Relaxed structures from a DFT study of interstitial H in amorphous Ga2O3

They can include metastable forms and reference structures, such as a clean host or a free molecule. Learned potentials proposed many of the starting structures, and made any amorphous part.

A periodic cell (Ga72HO108, charge +1), relaxed in HSE06:
181
Lattice="12.7443 0 0 0 12.7443 0 0 0 12.7443" pbc="T T T"
O 3.443 11.137 0.231
Ga 7.903 12.03 0.192
O 4.262 3.776 0.491
O 0.903 12.321 0.58
O 10.775 3.827 0.664
Ga 8.035 7.045 0.696
O 9.783 7.673 0.681
O 8.921 10.473 0.656
Ga 1.701 10.661 0.661
O 6.247 11.291 0.738
Ga 11.785 12.255 0.818
O 0.804 2.459 0.861
O 1.615 5.22 0.883
O 7.756 5.284 0.893
O 5.159 6.312 0.894
Ga 8.689 3.639 0.998
Ga 5.943 4.526 1.103
Ga 5.986 9.507 1.12
Ga 2.01 1.139 1.205
O 12.644 7.411 1.34
O 6.867 2.94 1.363
O 8.275 0.508 1.497
Ga 11.912 2.678 1.524
Ga 4.554 11.813 1.607
O 11.125 0.975 1.696
Ga 2.848 4.053 1.654
O 11.525 10.601 1.71
O 7.081 8.231 1.812
Ga 10.94 7.275 2.006
Ga 1.515 6.677 2.139
O 3.083 7.704 2.062
O 5.201 0.616 2.265
Ga 6.862 1.418 2.347
O 1.541 9.947 2.356
O 4.714 10.135 2.434
Ga 9.698 10.304 2.364
O 2.822 2.466 2.473
O 9.179 2.966 2.616
O 2.749 12.718 2.62
Ga 4.562 6.526 2.687
Ga 9.493 1.017 2.931
O 10.2 5.801 2.867
O 5.629 4.963 2.979
O 3.005 5.378 3.024
Ga 3.171 9.288 3.001
O 12.062 3.649 3.159
O 10.569 8.687 3.154
Ga 12.61 10.177 3.182
H 9.395 6.198 3.267
Ga 4.029 1.484 3.425
O 9.937 11.867 3.533
Ga 10.29 3.977 3.602
O 8.114 10.009 3.57
Ga 7.056 8.478 3.732
O 0.069 11.9 3.749
O 7.758 0.969 3.899
O 0.872 6.622 3.92
O 5.353 7.748 3.895
O 5.57 2.251 4.247
O 8.377 7.186 4.226
Ga 1.698 12.729 4.228
O 10.555 1.681 4.348
Ga 11.587 0.231 4.633
Ga 0.17 2.965 4.625
Ga 5.656 4.05 4.552
Ga 2.243 5.539 4.805
Ga 9.879 8.191 4.85
O 3.106 9.177 4.772
O 12.615 9.367 4.861
Ga 8.869 11.177 4.892
O 0.454 1.224 4.952
O 3.083 1.307 5.028
O 1.782 3.751 5.011
O 9.427 4.486 5.144
Ga 6.718 0.951 5.399
Ga 0.08 7.424 5.407
O 2.5 11.629 5.441
Ga 8.193 5.839 5.595
Ga 4.578 8.248 5.639
O 9.911 9.832 5.617
O 3.338 6.763 5.666
O 4.249 4.263 5.783
O 6.683 4.92 5.79
O 11.034 7.073 5.785
O 6.34 9.359 5.811
O 5.334 12.394 5.799
O 7.834 12.098 6.037
O 11.99 3.715 6.05
Ga 2.008 9.957 6.149
Ga 3.059 2.888 6.174
O 11.023 12.093 6.195
Ga 3.642 0.054 6.439
Ga 11.645 10.267 6.366
O 1.059 5.881 6.477
Ga 10.244 3.66 6.599
Ga 6.409 11.063 6.59
O 5.662 7.177 6.835
O 8.554 7.232 6.783
O 1.031 8.299 6.797
O 6.93 1.998 6.901
Ga 5.12 5.406 7.077
O 3.443 9.216 7.228
O 0.543 10.811 7.161
O 4.019 1.717 7.324
O 9.826 2.044 7.25
Ga 0.503 4.335 7.266
Ga 2.467 7.053 7.314
Ga 7.091 8.309 7.334
Ga 10.755 0.45 7.652
O 2.037 3.384 7.701
Ga 10.243 6.946 7.692
O 11.187 9.009 7.737
O 9.667 5.003 7.758
O 8.141 9.956 7.918
O 2.836 11.996 8.01
Ga 8.181 1.502 8.192
O 3.61 5.828 8.171
O 12.461 0.786 8.299
Ga 5.475 2.299 8.259
O 5.647 10.872 8.267
O 5.703 4.156 8.406
Ga 0.954 12.084 8.429
Ga 0.047 8.188 8.455
Ga 3.851 10.491 8.521
O 11.902 6.546 8.556
O 9.293 0.133 8.756
O 12.303 3.852 8.76
Ga 9.787 9.713 8.917
O 6.44 0.968 9.146
O 1.851 7.376 9.109
O 6.628 8.328 9.204
O 9.54 7.768 9.269
Ga 8.91 4.461 9.354
O 10.958 11.173 9.41
O 8.165 2.809 9.531
Ga 2.603 3.128 9.452
Ga 7.068 10.138 9.518
Ga 12.505 2.186 9.677
O 7.59 5.632 9.829
O 0.422 9.325 9.815
Ga 3.135 6.159 9.941
O 1.526 1.76 10.047
O 4.227 2.554 10.022
Ga 11.882 5.31 9.976
Ga 5.976 4.777 10.136
Ga 7.938 7.395 10.093
O 3.502 9.639 10.125
O 1.018 11.855 10.305
Ga 5.643 0.017 10.446
O 2.248 4.63 10.533
O 8.747 10.061 10.498
O 3.901 12.193 10.494
Ga 10.042 12.679 10.528
O 10.976 1.698 10.591
O 10.215 4.797 10.57
Ga 1.998 8.686 10.584
O 4.888 6.14 10.686
Ga 12.177 10.671 10.739
O 6.149 11.02 10.859
Ga 2.334 0.326 10.959
Ga 7.488 2.099 11.241
O 12.502 3.782 11.224
O 8.385 0.189 11.386
O 12.738 6.425 11.351
O 6.221 3.615 11.498
O 2.763 7.242 11.533
Ga 4.437 10.497 11.482
Ga 10.643 3.272 11.638
O 11.217 9.15 11.649
O 7.894 7.936 11.836
O 5.957 1.129 11.894
Ga 4.606 2.475 11.909
Ga 1.007 4.914 11.934
O 11.226 11.921 11.851
O 8.876 2.845 12.126
Ga 9.395 9.206 12.071
Ga 4.483 7.179 12.194
O 1.133 9.355 12.235
Ga 12.496 8.017 12.297
O 3.081 1.265 12.408
O 5.042 8.921 12.401

A periodic cell (Ga72HO108, charge +1), relaxed in r2SCAN:
181
Lattice="12.7443 0 0 0 12.7443 0 0 0 12.7443" pbc="T T T"
O 3.475 11.118 0.231
H 10.196 5.903 0.296
Ga 7.892 12.106 0.257
O 4.148 3.829 0.397
O 9.978 6.811 0.599
O 8.935 10.529 0.62
Ga 1.714 10.692 0.628
O 0.954 12.394 0.554
O 10.884 4.015 0.702
Ga 8.021 6.992 0.732
O 6.262 11.278 0.708
O 1.57 5.217 0.81
Ga 11.827 12.346 0.808
O 7.695 5.239 0.888
O 5.213 6.322 0.863
Ga 5.863 4.463 1.025
Ga 8.62 3.62 1.112
Ga 6.058 9.473 1.084
Ga 2.153 1.101 1.266
O 1.044 2.602 1.257
O 12.728 7.471 1.308
O 6.847 2.889 1.429
O 8.363 0.544 1.576
O 11.214 1.127 1.635
Ga 12.01 2.854 1.599
Ga 2.671 3.899 1.617
O 11.561 10.693 1.68
Ga 4.579 11.747 1.66
O 7.207 8.255 1.815
O 3.106 7.642 1.994
Ga 1.543 6.61 2.109
Ga 11.086 7.156 2.056
O 1.582 9.917 2.291
Ga 9.702 10.393 2.337
O 3.219 2.353 2.384
O 4.771 10.043 2.417
O 5.39 0.396 2.481
Ga 6.943 1.406 2.491
O 2.836 12.606 2.619
O 9.323 3.106 2.7
Ga 4.546 6.459 2.653
O 5.579 4.898 2.93
O 10.42 8.695 2.859
Ga 3.199 9.217 2.948
Ga 9.645 1.132 2.992
O 2.931 5.287 2.966
Ga 12.656 10.159 3.104
O 12.079 3.736 3.253
O 10.535 6.126 3.376
Ga 4.198 1.369 3.507
O 8.05 10.158 3.491
O 10.029 11.909 3.549
Ga 10.338 4.344 3.619
Ga 7.003 8.606 3.817
O 0.171 11.85 3.752
O 0.873 6.582 3.888
O 5.319 7.719 3.852
O 7.965 1.09 4.004
O 5.707 2.211 4.278
O 8.233 7.289 4.318
Ga 1.782 12.688 4.269
O 10.816 1.657 4.381
Ga 5.607 4.023 4.522
Ga 9.941 8.004 4.576
Ga 11.667 0.095 4.695
Ga 12.719 2.79 4.703
O 3.046 9.091 4.719
O 12.546 9.268 4.733
Ga 2.187 5.415 4.757
Ga 8.926 11.147 4.875
O 3.139 1.251 5.02
O 1.669 3.634 4.987
O 0.529 1.101 5.132
O 9.339 4.488 5.196
Ga 0.044 7.331 5.37
O 9.925 9.687 5.428
O 2.625 11.567 5.439
Ga 6.843 0.963 5.461
Ga 8.105 5.865 5.533
O 3.308 6.664 5.629
Ga 4.52 8.174 5.587
O 6.346 9.329 5.717
O 4.192 4.189 5.752
O 6.581 4.953 5.755
O 10.997 7.082 5.838
O 5.403 12.42 5.817
O 7.895 12.076 6.04
Ga 2.978 2.834 6.141
Ga 2.019 9.923 6.115
O 11.91 3.642 6.152
O 10.948 11.997 6.215
Ga 11.608 10.172 6.251
Ga 3.702 0.034 6.478
O 1.011 5.82 6.451
Ga 6.45 11.025 6.534
Ga 10.138 3.632 6.629
O 1.009 8.266 6.731
O 6.965 2.049 6.941
O 8.433 7.05 6.933
O 5.574 7.196 6.867
Ga 5.082 5.377 7.048
O 0.529 10.794 7.068
O 3.428 9.184 7.194
O 4.007 1.719 7.337
O 9.774 1.989 7.27
Ga 0.454 4.293 7.291
Ga 2.421 6.966 7.269
Ga 7.058 8.251 7.332
Ga 10.728 0.404 7.671
O 1.986 3.328 7.677
Ga 10.186 6.935 7.652
O 11.164 9.045 7.691
O 8.114 9.911 7.837
O 9.742 4.942 7.896
O 2.826 11.98 8.016
O 3.557 5.733 8.147
O 5.638 10.809 8.2
O 12.428 0.776 8.318
Ga 8.16 1.48 8.269
Ga 5.475 2.32 8.252
O 5.762 4.186 8.413
Ga 0.026 8.219 8.375
Ga 0.924 12.072 8.376
O 11.88 6.584 8.478
Ga 3.836 10.456 8.484
O 9.255 0.07 8.781
Ga 9.791 9.748 8.84
O 12.402 3.912 8.915
O 6.41 0.929 9.106
O 1.845 7.364 9.066
O 9.578 7.81 9.281
O 6.652 8.306 9.252
Ga 2.604 3.108 9.408
Ga 7.026 10.147 9.444
O 10.987 11.162 9.423
Ga 8.929 4.435 9.464
O 8.157 2.787 9.634
Ga 12.52 2.179 9.78
O 0.362 9.262 9.814
Ga 11.815 5.421 9.895
Ga 3.103 6.136 9.92
O 1.565 1.695 9.982
O 4.258 2.612 10.004
O 7.636 5.629 9.997
Ga 7.995 7.409 10.127
O 3.507 9.626 10.106
Ga 5.976 4.782 10.167
O 1.024 11.809 10.271
O 8.723 10.193 10.387
Ga 5.659 0.029 10.468
O 2.203 4.605 10.49
Ga 1.988 8.687 10.534
O 3.918 12.185 10.496
Ga 10.033 12.674 10.538
O 10.917 1.683 10.579
O 10.278 4.779 10.669
O 4.85 6.138 10.671
Ga 12.215 10.668 10.758
O 6.158 11.015 10.828
Ga 2.334 0.288 10.941
O 12.675 6.352 11.33
O 8.381 0.231 11.433
Ga 7.518 2.123 11.355
O 12.594 3.441 11.426
O 2.715 7.252 11.52
Ga 4.457 10.485 11.47
O 6.233 3.657 11.588
Ga 10.703 3.24 11.734
O 11.163 9.117 11.722
O 5.948 1.155 11.914
Ga 4.562 2.491 11.897
Ga 0.959 4.827 11.884
O 8.113 7.987 11.906
Ga 9.366 9.434 11.924
O 11.231 11.914 11.862
Ga 4.436 7.168 12.199
O 1.074 9.436 12.165
O 8.935 2.843 12.252
Ga 12.512 8 12.266
O 3.063 1.272 12.376
O 5.093 8.895 12.362

A periodic cell (Ga72HO108, charge +1), relaxed in HSE06:
181
Lattice="12.7443 0 0 0 12.7443 0 0 0 12.7443" pbc="T T T"
O 3.482 11.116 0.233
H 10.199 5.863 0.339
Ga 7.902 12.105 0.254
O 4.164 3.809 0.407
O 9.973 6.771 0.623
O 8.945 10.527 0.619
Ga 1.722 10.687 0.631
O 0.955 12.381 0.568
O 10.885 3.988 0.695
Ga 8.028 6.976 0.728
O 6.275 11.268 0.711
O 1.582 5.223 0.806
Ga 11.831 12.333 0.813
O 7.67 5.23 0.885
O 5.178 6.316 0.875
Ga 8.587 3.602 1.099
Ga 5.846 4.47 1.067
Ga 6.056 9.465 1.085
O 1.032 2.599 1.224
Ga 2.144 1.104 1.258
O 12.719 7.458 1.31
O 6.826 2.893 1.442
O 8.346 0.552 1.57
O 11.211 1.107 1.638
Ga 12.003 2.829 1.593
Ga 2.672 3.904 1.607
Ga 4.595 11.742 1.647
O 11.565 10.687 1.696
O 7.199 8.236 1.801
O 3.091 7.646 2.03
Ga 1.536 6.608 2.115
Ga 11.083 7.15 2.067
O 1.589 9.928 2.299
Ga 9.706 10.381 2.336
O 3.179 2.363 2.396
O 4.767 10.043 2.406
O 5.363 0.41 2.465
Ga 6.922 1.399 2.483
O 2.82 12.628 2.629
O 9.311 3.105 2.68
Ga 4.528 6.465 2.663
O 10.409 8.683 2.862
Ga 9.622 1.127 2.989
O 5.561 4.906 2.951
O 2.919 5.289 2.967
Ga 3.2 9.226 2.963
Ga 12.666 10.166 3.113
O 12.07 3.708 3.245
O 10.552 6.107 3.379
Ga 4.171 1.374 3.501
O 8.046 10.128 3.486
O 10.002 11.898 3.536
Ga 10.332 4.329 3.603
O 5.321 7.723 3.85
Ga 7.009 8.58 3.805
O 0.161 11.847 3.773
O 0.869 6.587 3.896
O 7.933 1.084 3.993
O 5.684 2.209 4.277
O 8.244 7.282 4.324
Ga 1.771 12.695 4.266
O 10.775 1.647 4.374
Ga 5.612 4.018 4.534
Ga 9.941 8.018 4.588
Ga 11.654 0.112 4.682
Ga 0.002 2.819 4.699
O 3.073 9.122 4.735
O 12.534 9.267 4.732
Ga 2.185 5.436 4.76
Ga 8.91 11.132 4.859
O 3.131 1.264 5.029
O 1.68 3.658 5.012
O 0.516 1.122 5.086
O 9.348 4.482 5.189
Ga 0.045 7.343 5.377
O 9.929 9.699 5.428
O 2.605 11.586 5.447
Ga 6.827 0.949 5.456
Ga 8.117 5.855 5.534
O 3.297 6.684 5.625
Ga 4.531 8.176 5.589
O 6.342 9.32 5.729
O 4.204 4.202 5.762
O 6.596 4.943 5.757
O 10.999 7.097 5.842
O 5.394 12.41 5.818
O 7.878 12.056 6.018
O 11.925 3.64 6.149
Ga 2.032 9.936 6.133
Ga 2.998 2.845 6.152
O 10.973 12.01 6.212
Ga 11.615 10.183 6.252
Ga 3.698 0.041 6.473
O 1.011 5.833 6.462
Ga 6.439 11.015 6.533
Ga 10.154 3.635 6.618
O 1.008 8.275 6.735
O 6.96 2.015 6.947
O 8.439 7.049 6.925
O 5.581 7.188 6.856
Ga 5.09 5.376 7.054
O 0.537 10.792 7.08
O 3.428 9.194 7.207
O 4.021 1.719 7.333
O 9.784 1.998 7.26
Ga 0.475 4.292 7.281
Ga 2.421 6.98 7.271
Ga 7.063 8.246 7.327
Ga 10.738 0.42 7.658
O 2.005 3.335 7.686
Ga 10.19 6.929 7.652
O 11.17 9.065 7.694
O 8.108 9.906 7.841
O 9.748 4.944 7.881
O 2.829 11.984 8.013
O 3.568 5.76 8.145
O 5.638 10.813 8.203
O 12.431 0.774 8.323
Ga 8.175 1.488 8.262
Ga 5.478 2.312 8.264
O 5.751 4.178 8.416
Ga 0.021 8.229 8.378
Ga 0.929 12.074 8.379
O 11.876 6.597 8.496
Ga 3.839 10.466 8.491
O 9.278 0.091 8.778
Ga 9.782 9.745 8.837
O 12.409 3.916 8.895
O 6.428 0.955 9.143
O 1.851 7.375 9.065
O 6.658 8.298 9.244
O 9.575 7.813 9.265
Ga 2.601 3.111 9.422
Ga 8.938 4.445 9.449
Ga 7.02 10.136 9.442
O 10.965 11.155 9.445
O 8.182 2.795 9.617
Ga 12.519 2.193 9.775
O 0.359 9.258 9.829
Ga 11.832 5.413 9.898
Ga 3.113 6.145 9.914
O 1.556 1.707 9.995
O 4.245 2.591 10.006
O 7.642 5.633 9.979
Ga 8.004 7.412 10.122
O 3.498 9.64 10.11
Ga 5.988 4.785 10.161
O 1.026 11.814 10.268
O 8.708 10.163 10.386
Ga 5.657 0.026 10.472
O 2.215 4.617 10.49
Ga 1.989 8.687 10.533
O 3.918 12.188 10.497
Ga 10.048 12.681 10.538
O 10.934 1.687 10.593
O 10.281 4.782 10.651
O 4.858 6.13 10.672
Ga 12.212 10.67 10.755
O 6.148 11.012 10.819
Ga 2.339 0.296 10.933
Ga 7.519 2.117 11.323
O 12.686 6.364 11.327
O 8.398 0.224 11.434
O 12.584 3.492 11.392
O 6.233 3.63 11.548
O 2.734 7.258 11.507
Ga 4.457 10.481 11.47
Ga 10.695 3.25 11.725
O 11.165 9.116 11.739
O 5.958 1.146 11.916
Ga 4.579 2.484 11.893
Ga 0.968 4.844 11.881
O 8.139 7.966 11.905
Ga 9.369 9.43 11.923
O 11.246 11.916 11.864
O 8.921 2.849 12.237
Ga 4.446 7.163 12.192
O 1.088 9.423 12.176
Ga 12.516 8.002 12.271
O 3.065 1.266 12.376
O 5.097 8.891 12.362

A periodic cell (Ga72HO108, charge -1), relaxed in r2SCAN:
181
Lattice="12.7443 0 0 0 12.7443 0 0 0 12.7443" pbc="T T T"
O 3.471 11.154 0.212
Ga 7.927 12.035 0.246
O 4.18 3.855 0.404
O 9.786 7.569 0.55
O 1 12.446 0.486
O 8.948 10.487 0.627
Ga 1.715 10.713 0.587
O 10.863 3.994 0.749
Ga 8.008 7.048 0.748
O 6.259 11.268 0.686
O 1.59 5.209 0.822
O 5.202 6.338 0.835
Ga 11.861 12.427 0.808
O 7.751 5.277 0.917
Ga 5.923 4.482 1.008
Ga 6.007 9.463 1.049
Ga 8.722 3.692 1.107
Ga 2.183 1.114 1.311
O 12.658 7.442 1.295
O 1.063 2.606 1.366
O 6.907 2.895 1.391
O 8.41 0.484 1.572
O 11.183 1.189 1.607
Ga 2.72 3.91 1.631
Ga 12.025 2.886 1.653
O 11.574 10.782 1.665
Ga 4.583 11.765 1.657
O 7.118 8.276 1.857
Ga 10.924 7.33 1.951
O 3.031 7.618 2.019
Ga 1.45 6.589 2.124
O 1.563 10.002 2.276
Ga 9.699 10.428 2.345
Ga 7.012 1.404 2.435
O 3.289 2.359 2.38
O 4.733 10.046 2.382
O 5.464 0.392 2.479
Ga 4.551 6.467 2.632
O 2.93 12.613 2.611
O 9.308 3.107 2.726
O 5.667 4.934 2.908
O 10.461 8.837 2.945
Ga 3.155 9.227 2.902
Ga 9.683 1.151 3
O 3.046 5.236 2.971
Ga 12.709 10.5 3.104
O 10.393 6.16 3.188
O 12.053 3.764 3.311
O 0.218 12.344 3.347
Ga 4.26 1.36 3.496
O 8.058 10.215 3.524
Ga 10.307 4.406 3.587
O 10.091 11.933 3.602
O 5.314 7.726 3.847
Ga 7.026 8.633 3.822
O 0.877 6.332 3.875
O 7.986 1.102 3.989
Ga 1.784 0.054 4.283
O 5.722 2.235 4.305
O 10.857 1.678 4.402
O 8.292 7.387 4.4
H 11.987 8.083 4.364
Ga 5.613 4.053 4.495
Ga 10.089 8.011 4.63
Ga 11.714 0.106 4.697
Ga 2.251 5.341 4.728
O 3.029 9.171 4.675
Ga 12.658 2.766 4.761
O 0.082 10.164 4.893
Ga 8.971 11.135 4.913
O 3.159 1.263 4.988
O 1.644 3.588 4.998
O 9.303 4.505 5.177
O 0.523 1.099 5.323
Ga 6.855 0.97 5.439
Ga 12.63 7.03 5.381
Ga 8.102 5.922 5.542
Ga 4.448 8.193 5.524
O 10.007 9.71 5.486
O 2.522 11.623 5.471
O 3.235 6.699 5.576
O 4.147 4.222 5.698
O 6.55 5.011 5.735
O 6.346 9.354 5.71
O 5.397 12.431 5.813
O 10.789 6.838 5.98
Ga 1.786 9.944 5.973
O 7.898 12.084 6.044
Ga 2.962 2.833 6.137
O 11.888 3.651 6.213
O 10.967 12.083 6.253
Ga 11.615 10.285 6.387
Ga 3.686 0.023 6.478
O 0.976 5.788 6.476
Ga 6.448 11.037 6.545
Ga 10.099 3.664 6.619
O 0.816 8.24 6.618
O 5.474 7.247 6.836
O 6.975 2.066 6.921
Ga 5.033 5.42 7.013
O 8.287 6.993 7.049
O 3.238 9.121 7.134
Ga 2.365 7.081 7.21
O 4 1.728 7.308
O 9.752 2.022 7.279
Ga 0.449 4.281 7.347
Ga 6.974 8.27 7.327
O 0.523 10.745 7.334
Ga 10.741 0.474 7.705
O 1.989 3.314 7.698
Ga 10.072 6.861 7.735
O 11.095 9.073 7.746
O 9.691 4.896 7.944
O 8.091 9.927 7.899
O 2.863 12.001 8.043
O 3.497 5.784 8.083
Ga 5.477 2.326 8.205
O 5.575 10.724 8.157
Ga 8.14 1.476 8.27
Ga 12.713 8.257 8.348
O 12.433 0.801 8.395
O 5.7 4.194 8.369
Ga 3.766 10.377 8.383
O 11.828 6.61 8.518
Ga 0.968 12.109 8.467
O 9.259 0.106 8.797
Ga 9.749 9.709 8.941
O 6.36 0.882 9.027
O 12.431 3.934 8.989
O 1.792 7.389 9.021
O 6.562 8.294 9.227
O 9.509 7.745 9.346
Ga 2.609 3.096 9.428
Ga 8.908 4.392 9.52
Ga 7.015 10.106 9.49
O 10.915 11.175 9.477
O 8.085 2.761 9.655
Ga 12.528 2.193 9.839
O 0.328 9.256 9.832
Ga 11.794 5.463 9.919
Ga 3.069 6.148 9.858
O 1.576 1.688 10.021
O 4.279 2.645 10.011
O 7.592 5.582 9.977
Ga 5.936 4.74 10.142
Ga 7.876 7.377 10.131
O 3.466 9.647 10.059
O 1.019 11.808 10.343
Ga 5.619 0.052 10.438
O 2.203 4.609 10.483
Ga 1.959 8.69 10.509
O 8.695 10.04 10.505
O 3.881 12.231 10.546
O 10.9 1.717 10.591
O 4.827 6.118 10.619
Ga 10.036 12.685 10.562
O 10.284 4.755 10.679
Ga 12.164 10.665 10.773
O 6.118 11.038 10.792
Ga 2.294 0.292 11.051
O 12.688 6.349 11.34
O 8.375 0.224 11.442
Ga 7.521 2.117 11.411
Ga 4.41 10.511 11.426
O 12.628 3.402 11.512
O 2.713 7.24 11.458
O 6.236 3.678 11.609
O 11.205 9.166 11.685
Ga 10.726 3.255 11.773
O 5.938 1.166 11.889
Ga 4.569 2.513 11.91
Ga 0.97 4.836 11.892
O 7.782 7.956 11.879
O 11.266 11.991 11.871
Ga 4.436 7.158 12.145
Ga 9.364 9.16 12.076
O 8.944 2.864 12.25
O 1.128 9.395 12.185
Ga 12.506 8.012 12.269
O 4.998 8.915 12.341
O 3.067 1.338 12.412

A periodic cell (Ga72HO108, charge -1), relaxed in HSE06:
181
Lattice="12.7443 0 0 0 12.7443 0 0 0 12.7443" pbc="T T T"
O 3.474 11.149 0.21
Ga 7.934 12.033 0.248
O 4.201 3.823 0.427
O 0.994 12.43 0.506
O 9.784 7.575 0.568
O 8.955 10.486 0.631
Ga 1.72 10.707 0.587
O 10.854 3.961 0.745
Ga 8.014 7.044 0.749
O 6.265 11.266 0.689
O 1.603 5.213 0.819
O 5.174 6.327 0.84
Ga 11.859 12.41 0.816
O 7.742 5.276 0.922
Ga 5.92 4.486 1.038
Ga 8.71 3.683 1.099
Ga 6.002 9.467 1.053
Ga 2.164 1.115 1.299
O 1.041 2.6 1.315
O 12.654 7.431 1.296
O 6.903 2.902 1.4
O 8.398 0.487 1.571
O 11.179 1.165 1.619
Ga 12.014 2.859 1.649
Ga 2.725 3.916 1.624
O 11.577 10.774 1.686
Ga 4.58 11.769 1.65
O 7.106 8.267 1.848
Ga 10.924 7.325 1.963
O 3.02 7.62 2.049
Ga 1.446 6.586 2.129
O 1.572 10.005 2.278
Ga 9.705 10.416 2.348
Ga 7.001 1.402 2.427
O 3.221 2.366 2.408
O 4.724 10.053 2.374
O 5.439 0.419 2.451
Ga 4.538 6.468 2.636
O 2.921 12.627 2.611
O 9.303 3.101 2.715
O 5.652 4.938 2.922
Ga 3.157 9.232 2.915
Ga 9.668 1.143 3.002
O 3.038 5.237 2.972
O 10.458 8.827 2.955
Ga 12.722 10.499 3.114
O 10.394 6.137 3.173
O 12.05 3.74 3.303
O 0.215 12.333 3.369
Ga 4.241 1.375 3.484
O 8.058 10.191 3.522
Ga 10.306 4.39 3.575
O 10.072 11.926 3.597
O 5.314 7.728 3.843
Ga 7.031 8.614 3.815
O 0.871 6.33 3.877
O 7.961 1.099 3.981
Ga 1.786 0.061 4.282
O 5.704 2.236 4.3
O 10.838 1.674 4.396
O 8.299 7.381 4.404
H 11.988 8.082 4.359
Ga 5.619 4.052 4.506
Ga 10.086 8.025 4.645
Ga 11.71 0.121 4.692
Ga 2.245 5.354 4.729
O 3.053 9.19 4.688
Ga 12.669 2.782 4.76
O 0.092 10.145 4.896
Ga 8.961 11.123 4.901
O 3.159 1.269 4.992
O 1.648 3.607 5.027
O 9.317 4.505 5.174
O 0.521 1.118 5.296
Ga 6.842 0.957 5.435
Ga 12.632 7.037 5.391
Ga 8.112 5.915 5.542
Ga 4.453 8.185 5.521
O 10.014 9.722 5.487
O 2.514 11.633 5.474
O 3.222 6.709 5.575
O 4.159 4.229 5.708
O 6.564 5.002 5.738
O 6.348 9.343 5.718
O 5.394 12.421 5.815
O 10.792 6.855 5.986
Ga 1.791 9.95 5.981
O 7.886 12.066 6.026
Ga 2.978 2.84 6.143
O 11.898 3.649 6.212
O 10.992 12.094 6.251
Ga 11.626 10.294 6.385
Ga 3.685 0.024 6.474
O 0.972 5.799 6.485
Ga 6.442 11.026 6.543
Ga 10.111 3.669 6.613
O 0.813 8.243 6.629
O 5.478 7.237 6.824
O 6.971 2.039 6.923
Ga 5.035 5.417 7.019
O 8.29 6.993 7.04
O 3.23 9.123 7.142
Ga 2.364 7.095 7.215
O 4.011 1.725 7.302
O 9.759 2.03 7.271
Ga 0.469 4.276 7.334
Ga 6.976 8.263 7.322
O 0.529 10.752 7.333
Ga 10.752 0.489 7.696
O 2.009 3.322 7.706
Ga 10.073 6.854 7.736
O 11.101 9.097 7.75
O 9.694 4.898 7.935
O 8.084 9.925 7.903
O 2.864 12 8.038
O 3.505 5.809 8.084
Ga 5.478 2.318 8.21
O 5.571 10.719 8.155
Ga 8.152 1.481 8.265
O 12.437 0.801 8.399
O 5.687 4.185 8.374
Ga 12.704 8.263 8.354
Ga 3.764 10.38 8.385
O 11.82 6.622 8.537
Ga 0.97 12.108 8.471
O 9.281 0.126 8.795
Ga 9.741 9.709 8.939
O 6.372 0.898 9.048
O 12.44 3.937 8.971
O 1.794 7.396 9.026
O 6.567 8.287 9.217
O 9.504 7.75 9.329
Ga 2.606 3.104 9.442
Ga 8.911 4.4 9.51
Ga 7.01 10.095 9.488
O 10.897 11.171 9.5
O 8.101 2.767 9.642
Ga 12.528 2.206 9.836
O 0.329 9.262 9.835
Ga 11.809 5.454 9.921
Ga 3.074 6.158 9.857
O 1.569 1.704 10.036
O 4.266 2.627 10.014
O 7.595 5.586 9.961
Ga 5.944 4.747 10.139
Ga 7.884 7.38 10.124
O 3.457 9.66 10.062
O 1.021 11.819 10.343
Ga 5.623 0.048 10.439
O 2.212 4.621 10.487
Ga 1.959 8.693 10.508
O 8.683 10.012 10.504
O 3.887 12.234 10.547
O 10.916 1.718 10.605
O 4.83 6.115 10.622
Ga 10.047 12.69 10.566
O 10.286 4.756 10.663
Ga 12.158 10.663 10.774
O 6.112 11.034 10.782
Ga 2.305 0.301 11.036
O 12.694 6.357 11.34
O 8.389 0.218 11.446
Ga 7.522 2.118 11.387
Ga 4.411 10.509 11.425
O 12.614 3.45 11.48
O 2.729 7.251 11.451
O 6.232 3.664 11.582
O 11.205 9.161 11.693
Ga 10.718 3.263 11.763
O 5.949 1.163 11.882
Ga 4.581 2.505 11.906
Ga 0.976 4.851 11.892
O 7.803 7.934 11.874
O 11.276 11.988 11.876
Ga 4.446 7.159 12.14
Ga 9.366 9.155 12.079
O 8.931 2.873 12.236
O 1.13 9.388 12.19
Ga 12.507 8.013 12.275
O 5.007 8.914 12.341
O 3.071 1.326 12.414
